Relaxed point defects in NiAlGe (F-43m)

Each is one defect in a periodic cell, named by the atoms that it adds and removes. Nearby atoms may have rearranged, and its site needn't be the most stable one. Unless it was free, the lattice is the bulk crystal's, which may come from another functional.

One interstitial H atom (Al16Ge16HNi16), relaxed in r2SCAN with the lattice free:
49
Lattice="-5.6209 5.621 5.5584 -5.6134 -5.6134 5.5585 5.6134 5.6134 5.5584" pbc="T T T"
Ni -2.788 -0.01 2.762
Ni 0.002 2.779 2.76
Al -4.151 -1.374 4.17
Al -1.394 1.383 4.162
Ge -1.397 4.178 4.164
Al 1.397 4.174 4.162
Ni -2.796 2.778 5.558
Ni 0.002 5.576 5.558
Ge -4.212 -1.435 6.917
Al -4.21 1.376 6.934
Ge -4.213 4.183 6.931
Al -1.402 4.182 6.949
Al -4.223 7.003 6.928
Ge -1.403 6.993 6.931
Al 1.404 6.991 6.934
Ge -1.4 1.378 6.95
Ge 1.403 4.18 6.95
Ni -2.823 -0.046 8.32
Ni -5.616 2.783 8.317
Ni -2.828 5.608 8.311
Ni -0.002 8.396 8.317
Ni 0.002 2.779 8.396
Ge -9.742 1.295 9.744
Al -1.459 1.318 9.729
Al -6.989 1.373 9.713
Ge -4.222 1.374 9.716
Ge -7.01 4.191 9.716
Al -4.242 4.193 9.713
Ge -1.489 4.27 9.744
Ge -4.221 7.001 9.723
Al -1.412 7.022 9.713
Ge 1.406 7.002 9.716
Ge -1.41 9.79 9.716
Al 1.408 9.77 9.713
H 0.002 2.779 9.869
Ni -8.411 2.779 11.093
Ni -2.821 2.786 11.093
Ni -5.62 5.602 11.117
Ni -0.006 5.601 11.093
Ni -2.822 8.4 11.117
Ni 0.001 11.191 11.093
Ge -1.398 1.379 12.476
Al -7.022 4.188 12.493
Ge -4.215 4.185 12.49
Al -1.395 4.175 12.487
Al -4.216 6.997 12.508
Ge -1.405 6.995 12.49
Al -1.408 9.802 12.493
Ni -2.79 5.57 13.869
